Relaxed structures: Fm-3m Au(110) on P63/mmc InGaO3(11-20)

6 cells of Au(110) on 1 of InGaO3(11-20), with [1-10] along [1-100]; the film is strained by −1.1% and −2.5% in the plane and +3.0% along its normal. The learned potential PET-MAD placed the film on the substrate, for up to three pairs of terminations. DFT then relaxed up to 6 Å on each side of the interface, with the rest of the substrate held and the rest of the film rigid, and the same atoms of each slab alone.

The interface (Au48Ga22In22O66), relaxed in r2SCAN+rVV10:
158
Lattice="5.753 0 0 0 12.0271 0 0 0 43.2" pbc="T T F"
O 3.847 4.84 7.019
O 1.907 10.853 7.023
O 4.141 1.071 7.067
O 0.245 3.335 7.126
O 1.613 7.084 7.067
O 5.511 9.346 7.124
In 0.028 5.654 7.224
In 5.726 11.667 7.224
Ga 4.187 2.96 7.3
Ga 1.568 8.974 7.3
In 2.872 0.064 8.643
In 2.881 6.08 8.642
O 0.965 1.006 8.664
O 4.788 7.021 8.663
O 2.98 2.9 8.768
Ga 1.085 2.981 8.755
O 2.774 8.911 8.768
Ga 4.669 8.995 8.754
O 1.109 4.961 8.928
O 4.646 10.973 8.928
In 5.741 0.053 10.434
O 3.823 1.057 10.438
O 0.05 2.939 10.389
Ga 3.882 3.018 10.45
O 3.876 4.973 10.384
In 0.012 6.068 10.434
O 1.93 7.071 10.438
Ga 1.872 9.032 10.45
O 5.703 8.95 10.388
O 1.877 10.986 10.384
In 2.877 0 12.071
O 0.959 1.052 12.071
Ga 0.959 3.007 12.071
O 2.877 3.007 12.071
O 0.959 4.962 12.071
In 2.877 6.014 12.071
O 4.794 7.065 12.071
O 2.877 9.02 12.071
Ga 4.794 9.02 12.071
O 4.794 10.976 12.071
In 0 0 13.732
O 3.835 1.052 13.732
O 0 3.007 13.732
Ga 3.835 3.007 13.732
O 3.835 4.962 13.732
In 0 6.014 13.732
O 1.918 7.065 13.732
O 0 9.02 13.732
Ga 1.918 9.02 13.732
O 1.918 10.976 13.732
In 2.877 0 15.393
O 0.959 1.052 15.393
Ga 0.959 3.007 15.393
O 2.877 3.007 15.393
O 0.959 4.962 15.393
In 2.877 6.014 15.393
O 4.794 7.065 15.393
O 2.877 9.02 15.393
Ga 4.794 9.02 15.393
O 4.794 10.976 15.393
In 0 0 17.053
O 3.835 1.052 17.053
O 0 3.007 17.053
Ga 3.835 3.007 17.053
O 3.835 4.962 17.053
In 0 6.014 17.053
O 1.918 7.065 17.053
O 0 9.02 17.053
Ga 1.918 9.02 17.053
O 1.918 10.976 17.053
In 2.877 0 18.714
O 0.959 1.052 18.714
Ga 0.959 3.007 18.714
O 2.877 3.007 18.714
O 0.959 4.962 18.714
In 2.877 6.014 18.714
O 4.794 7.065 18.714
O 2.877 9.02 18.714
Ga 4.794 9.02 18.714
O 4.794 10.976 18.714
Ga 3.86 3.015 20.332
Ga 1.892 9.013 20.331
In 0 0.001 20.35
O 3.849 1.053 20.361
O 0.023 3.031 20.388
O 3.844 4.981 20.387
In -0.001 6.014 20.388
O 1.907 7.047 20.386
O 5.729 8.993 20.388
O 1.903 10.975 20.362
O 0.971 1.036 22.008
O 2.884 3.007 21.951
O 2.868 9.019 21.951
O 4.778 10.991 22.005
In 2.876 0.002 22.053
Ga 0.995 3.014 22.053
O 0.964 4.99 22.103
In 2.876 6.015 22.098
O 4.788 7.038 22.104
Ga 4.756 9.014 22.052
Ga 3.981 2.942 23.496
Ga 1.77 9.086 23.496
In 5.752 12.023 23.603
O 3.8 1.087 23.697
O 0.083 2.91 23.684
O 3.84 4.859 23.696
In 5.752 6.012 23.742
O 1.908 7.169 23.696
O 5.668 9.123 23.684
O 1.954 10.941 23.697
Au 2.961 3.993 25.742
Au 0.165 4.058 25.736
Au 2.785 8.037 25.742
Au 5.579 7.971 25.733
Au 2.872 0.002 25.771
Au 5.749 0.001 26.174
Au 1.505 2.065 27.21
Au 4.327 2.07 27.229
Au 1.422 6.031 27.169
Au 4.322 6 27.169
Au 1.416 9.959 27.229
Au 4.239 9.964 27.209
Au 2.87 0.001 28.702
Au 0.009 4.007 28.718
Au 2.887 4.082 28.704
Au 2.854 7.949 28.704
Au 5.732 8.023 28.718
Au 5.747 0.002 28.885
Au 1.455 2.033 30.214
Au 4.295 2.032 30.221
Au 1.42 6.01 30.221
Au 4.32 6.02 30.221
Au 1.444 9.998 30.221
Au 4.285 9.997 30.214
Au 2.87 0.001 31.712
Au 5.747 0.001 31.712
Au 2.87 4.01 31.712
Au 5.747 4.01 31.712
Au 2.87 8.02 31.712
Au 5.747 8.02 31.712
Au 1.436 2.005 33.19
Au 4.312 2.005 33.19
Au 1.436 6.014 33.19
Au 4.312 6.014 33.19
Au 1.436 10.023 33.19
Au 4.312 10.023 33.19
Au 2.875 4.008 34.777
Au 5.751 4.008 34.777
Au 2.875 8.017 34.777
Au 5.751 8.017 34.777
Au 2.875 12.026 34.777
Au 5.751 12.026 34.777
Au 1.439 2.004 36.126
Au 4.315 2.004 36.126
Au 1.439 6.013 36.126
Au 4.315 6.013 36.126
Au 1.439 10.022 36.126
Au 4.315 10.022 36.126

The strained slab of Fm-3m Au(110) alone (Au48), relaxed in r2SCAN+rVV10:
48
Lattice="5.753 0 0 0 12.0271 0 0 0 24" pbc="T T F"
Au 2.869 0.002 6.891
Au 5.746 0.002 6.891
Au 2.869 4.011 6.891
Au 5.746 4.011 6.891
Au 2.869 8.02 6.891
Au 5.746 8.02 6.891
Au 1.431 2.006 8.22
Au 4.307 2.006 8.22
Au 1.431 6.015 8.22
Au 4.307 6.015 8.22
Au 1.431 10.024 8.22
Au 4.307 10.024 8.22
Au 2.867 0.002 9.79
Au 5.744 0.002 9.79
Au 2.867 4.011 9.79
Au 5.744 4.011 9.79
Au 2.867 8.02 9.79
Au 5.744 8.02 9.79
Au 1.428 2.007 11.252
Au 4.304 2.007 11.252
Au 1.428 6.016 11.252
Au 4.304 6.016 11.252
Au 1.428 10.025 11.252
Au 4.304 10.025 11.252
Au 2.866 0.002 12.76
Au 5.742 0.002 12.76
Au 2.866 4.011 12.76
Au 5.742 4.011 12.76
Au 2.866 8.02 12.76
Au 5.742 8.02 12.76
Au 1.431 2.006 14.238
Au 4.308 2.006 14.238
Au 1.431 6.015 14.238
Au 4.308 6.015 14.238
Au 1.431 10.024 14.238
Au 4.308 10.024 14.238
Au 2.87 0 15.825
Au 5.747 0 15.825
Au 2.87 4.009 15.825
Au 5.747 4.009 15.825
Au 2.87 8.018 15.825
Au 5.747 8.018 15.825
Au 1.434 2.005 17.174
Au 4.311 2.005 17.174
Au 1.434 6.014 17.174
Au 4.311 6.014 17.174
Au 1.434 10.023 17.174
Au 4.311 10.023 17.174
